Relaxed structures: Fm-3m Au(111) on Cmcm Sr3Sn2O7(001)

8 cells of Au(111) on 1 of Sr3Sn2O7(001), with [10-1] along [010]; the film is strained by +1.9% and −0.4% in the plane and −1.1% along its normal. The learned potential PET-MAD placed the film on the substrate, for up to three pairs of terminations. DFT then relaxed up to 6 Å on each side of the interface, with the rest of the substrate held and the rest of the film rigid, and the same atoms of each slab alone.

The interface (Au40O49Sn14Sr21), relaxed in r2SCAN+rVV10:
124
Lattice="5.7909 0 0 -2.8954 10.2663 0 0 0 44.8" pbc="T T F"
O -0.372 2.03 7.06
O 2.522 8.235 7.061
O -1.022 10.264 7.696
Sr 4.354 0 8.014
Sn 1.295 1.949 8.108
Sn -1.601 8.315 8.108
Sr 4.285 3.867 8.179
O 1.619 3.963 8.226
O -1.277 6.302 8.221
Sr 1.388 6.397 8.178
O 3.043 1.955 9.344
O 0.148 8.306 9.344
O 0.209 1.662 9.779
O 3.106 8.602 9.78
O 4.588 4.015 10.839
O 1.69 6.251 10.84
Sr 1.413 3.784 10.937
Sr -1.48 6.482 10.935
Sn 4.353 1.973 10.96
Sn 1.457 8.291 10.959
Sr 1.494 0 11.131
O 3.982 -0.001 11.185
O 0 1.725 12.418
O 2.896 2.263 12.418
O 0 8.003 12.418
O 2.896 8.541 12.418
O 1.834 0 13.845
Sr 4.362 0 13.845
Sn 1.453 2.021 13.845
Sr 4.405 3.836 13.845
O 1.137 4.047 13.845
O 4.033 6.219 13.845
Sr 1.51 6.43 13.845
Sn -1.442 8.245 13.845
O 0 1.725 15.272
O 2.896 2.263 15.272
O 0 8.003 15.272
O 2.896 8.541 15.272
Sr 1.429 0 16.7
O 3.957 0 16.7
Sn 4.338 2.021 16.7
Sr 1.386 3.836 16.7
O -1.137 4.047 16.7
O 1.758 6.219 16.7
Sr -1.51 6.43 16.7
Sn 1.442 8.245 16.7
O 0 1.725 18.127
O 2.896 2.263 18.127
O 0 8.003 18.127
O 2.896 8.541 18.127
O 1.834 0 19.554
Sr 4.362 0 19.554
Sn 1.453 2.021 19.554
Sr 4.405 3.836 19.554
O 1.137 4.047 19.554
O 4.033 6.219 19.554
Sr 1.51 6.43 19.554
Sn -1.442 8.245 19.554
O 0 1.725 20.981
O 2.896 2.263 20.981
O 0 8.003 20.981
O 2.896 8.541 20.981
O 4.034 0 22.273
Sr 1.434 0.001 22.408
Sn 4.318 1.993 22.416
Sr 1.376 3.797 22.394
Sr -1.52 6.469 22.394
Sn 1.422 8.273 22.416
O 4.575 4.021 22.464
O 1.681 6.245 22.463
O 2.7 1.932 23.687
O -0.194 8.333 23.688
O -0.136 1.734 24.003
O 2.759 8.531 24.003
O 1.221 4.025 24.951
O -1.673 6.243 24.955
Sr 4.459 3.894 25.103
Sr 1.561 6.374 25.105
Sr 4.189 0 25.176
Sn 1.488 2.057 25.341
Sn -1.409 8.211 25.339
O 1.457 -0.001 25.654
O 3.309 2.12 26.258
O 0.406 8.147 26.264
Au 0.482 2.571 28.008
Au 3.354 7.67 28.003
Au -0.938 5.13 28.233
Au 1.951 5.104 28.206
Au 3.404 2.552 28.33
Au 0.488 7.682 28.331
Au -1.009 10.244 28.258
Au 4.88 0 28.363
Au 1.916 1.672 30.578
Au 4.849 1.714 30.613
Au 0.503 4.223 30.562
Au 3.386 4.242 30.589
Au -0.963 6.803 30.583
Au 1.941 6.804 30.568
Au -2.395 9.315 30.615
Au 0.477 9.402 30.604
Au 0.484 0.791 32.915
Au 3.379 0.791 32.915
Au 1.931 3.358 32.915
Au 4.827 3.358 32.915
Au 0.484 5.924 32.915
Au 3.379 5.924 32.915
Au -0.964 8.491 32.915
Au 1.931 8.491 32.915
Au 0.484 2.491 35.258
Au 3.379 2.491 35.258
Au -0.964 5.057 35.258
Au 1.931 5.057 35.258
Au 0.484 7.624 35.258
Au 3.379 7.624 35.258
Au -0.964 10.191 35.258
Au 1.932 10.191 35.258
Au 1.933 1.631 37.655
Au 4.828 1.631 37.655
Au 0.485 4.197 37.655
Au 3.381 4.197 37.655
Au -0.962 6.764 37.655
Au 1.933 6.764 37.655
Au -2.41 9.33 37.655
Au 0.485 9.33 37.655

The strained slab of Fm-3m Au(111) alone (Au40), relaxed in r2SCAN+rVV10:
40
Lattice="5.7909 0 0 -2.8954 10.2663 0 0 0 23.04" pbc="T T F"
Au 0.546 2.558 6.834
Au 3.441 2.558 6.835
Au -0.901 5.125 6.835
Au 1.994 5.125 6.834
Au 0.546 7.693 6.834
Au 3.441 7.691 6.834
Au -0.902 10.258 6.834
Au 1.994 10.259 6.834
Au 1.994 1.677 9.199
Au 4.89 1.678 9.199
Au 0.546 4.244 9.199
Au 3.441 4.244 9.199
Au -0.902 6.811 9.199
Au 1.993 6.81 9.199
Au -2.35 9.377 9.199
Au 0.546 9.377 9.199
Au 0.535 0.794 11.524
Au 3.43 0.794 11.524
Au -0.913 3.36 11.524
Au 1.982 3.36 11.524
Au 0.535 5.927 11.524
Au 3.43 5.927 11.524
Au -0.913 8.493 11.524
Au 1.982 8.493 11.524
Au 0.535 2.494 13.867
Au 3.43 2.494 13.867
Au -0.913 5.06 13.867
Au 1.982 5.06 13.867
Au 0.535 7.627 13.867
Au 3.43 7.627 13.867
Au -0.913 10.193 13.867
Au 1.982 10.193 13.867
Au 1.984 1.633 16.264
Au 4.879 1.633 16.264
Au 0.536 4.2 16.264
Au 3.432 4.2 16.264
Au -0.912 6.766 16.264
Au 1.984 6.766 16.264
Au -2.359 9.333 16.264
Au 0.536 9.333 16.264
